Relaxed structures from a DFT study of a vacancy of O next to a vacancy of Ti in TiO2 (I41/amd)

They can include metastable forms, forms that only their symmetry keeps from distorting, and reference structures, such as a clean host or a free molecule. Many lattices were held, and may come from another functional. Learned potentials proposed many of the starting structures, and made any amorphous part.

A supercell with the defect (107 O and 53 Ti atoms, charge -2), relaxed in r2SCAN:
160
Lattice="-3.7775 7.5551 9.5809 -7.5551 3.7775 -9.5809 -13.2214 -1.8888 4.7904" pbc="T T T"
O -15.125 2.833 -6.393
O -11.362 2.823 -6.368
O -7.552 2.83 -6.302
Ti -13.257 2.844 -5.967
Ti -5.587 2.827 -5.945
Ti -9.518 2.867 -5.946
O -13.219 4.719 -5.577
O -9.457 4.724 -5.564
O -16.987 2.829 -4.001
O -13.238 2.83 -3.994
O -9.457 2.839 -3.973
O -5.648 2.83 -3.973
O -9.417 6.611 -4.001
Ti -16.994 4.714 -3.609
Ti -13.208 4.735 -3.594
Ti -9.458 4.744 -3.573
O -15.12 4.73 -3.195
O -11.336 4.734 -3.192
O -7.548 4.727 -3.181
O -13.267 8.605 -1.652
O -1.861 0.837 -1.603
O -16.964 0.93 -1.573
O -13.209 0.947 -1.595
O -9.439 0.937 -1.594
O -5.659 0.941 -1.6
O -20.768 4.676 -1.641
O -17.008 4.726 -1.621
O -13.234 4.692 -1.609
O -9.439 4.708 -1.6
O -5.66 4.718 -1.592
O -9.399 8.594 -1.646
Ti -15.071 0.933 -1.171
Ti -7.546 0.945 -1.191
Ti -3.769 0.935 -1.191
Ti -11.326 0.95 -1.159
Ti -18.872 4.721 -1.19
Ti -15.101 4.737 -1.201
Ti -7.561 4.733 -1.187
Ti -11.338 4.789 -1.161
O -18.871 2.828 -0.776
O -15.12 2.833 -0.786
O -11.326 2.817 -0.776
O -7.545 2.831 -0.788
O -3.735 2.824 -0.794
O -18.906 6.602 -0.813
O -15.095 6.614 -0.805
O -11.343 6.571 -0.801
O -7.566 6.613 -0.804
O -15.092 0.94 0.807
O -11.348 0.928 0.808
O -7.55 0.941 0.791
O -3.797 0.943 0.796
O -18.859 4.715 0.779
O -15.109 4.728 0.781
O -11.331 4.724 0.815
O -7.573 4.724 0.792
O -15.106 8.51 0.794
O -11.331 8.651 0.872
Ti -11.335 6.803 1
Ti -18.894 2.833 1.211
Ti -15.121 2.835 1.185
Ti -7.552 2.835 1.199
Ti -3.779 2.82 1.205
Ti -11.326 2.891 1.166
Ti -18.905 6.612 1.213
Ti -15.102 6.629 1.192
Ti -7.576 6.639 1.187
Ti -15.125 10.37 1.199
Ti -22.758 6.62 1.32
Ti -11.328 10.338 1.424
O -16.994 2.829 1.612
O -9.445 2.819 1.597
O -5.665 2.84 1.599
O -13.227 2.862 1.604
O -20.732 6.584 1.575
O -16.977 6.612 1.595
O -13.202 6.66 1.578
O -9.465 6.652 1.569
O -13.248 10.443 1.662
O -11.367 -1.058 3.184
O -7.565 2.789 3.18
O -3.771 2.842 3.181
O -15.105 2.859 3.187
O -11.34 2.851 3.187
O -18.859 6.61 3.173
O -15.09 6.611 3.167
O -7.576 6.636 3.153
O -11.333 6.653 3.2
Ti -13.224 -0.722 3.528
Ti -20.846 6.618 3.543
Ti -13.184 6.664 3.549
Ti -9.467 -0.962 3.591
Ti -16.992 2.836 3.605
Ti -9.46 2.832 3.583
Ti -5.681 2.869 3.611
Ti -1.895 2.873 3.619
Ti -13.217 2.957 3.56
Ti -17.002 6.608 3.571
Ti -9.497 6.602 3.552
Ti -5.699 6.557 3.579
O -5.738 4.714 3.932
O -9.491 0.927 3.984
O -13.223 1.003 3.958
O -16.991 4.719 4.001
O -9.437 4.72 3.972
O -13.214 4.757 4.002
O -20.729 8.504 4.013
O -16.996 8.495 4.009
O -13.24 8.515 4.015
O -9.421 8.499 4.014
O -13.218 -1.145 5.34
O -16.985 2.824 5.581
O -13.231 2.818 5.585
O -9.487 2.817 5.56
O -5.688 2.829 5.579
O -20.777 6.622 5.583
O -16.996 6.607 5.585
O -13.214 6.624 5.585
O -9.457 6.607 5.573
O -5.732 6.601 5.56
Ti -13.224 0.985 6
Ti -17.004 4.726 5.999
Ti -9.418 4.718 5.986
O -3.778 4.737 6.008
Ti -13.219 4.772 6.023
Ti -20.753 8.486 5.99
Ti -16.987 8.491 5.985
Ti -13.228 8.505 6.005
Ti -9.44 8.474 5.991
Ti -5.57 4.722 6.102
O -15.092 0.878 6.372
O -11.351 0.879 6.368
O -18.894 4.717 6.376
O -15.114 4.725 6.386
O -11.349 4.709 6.386
O -7.599 4.678 6.362
O -18.876 8.496 6.413
O -15.108 8.501 6.404
O -11.328 8.51 6.402
O -7.549 8.513 6.409
O -22.631 8.544 6.455
O -17.008 4.693 7.976
O -9.463 4.729 7.96
O -13.222 4.766 7.967
Ti -7.479 4.73 8.337
Ti -15.113 4.677 8.388
Ti -11.301 4.713 8.369
O -15.04 2.822 8.711
O -18.871 6.601 8.79
O -15.125 6.601 8.786
O -11.329 6.613 8.794
O -7.595 6.62 8.806
O -15.065 4.711 10.353
O -11.322 4.723 10.366
Ti -18.895 6.561 10.748
Ti -15.107 6.589 10.741
Ti -11.334 6.603 10.772
O -17.005 6.592 11.148
O -13.227 6.621 11.192
O -9.454 6.614 11.198
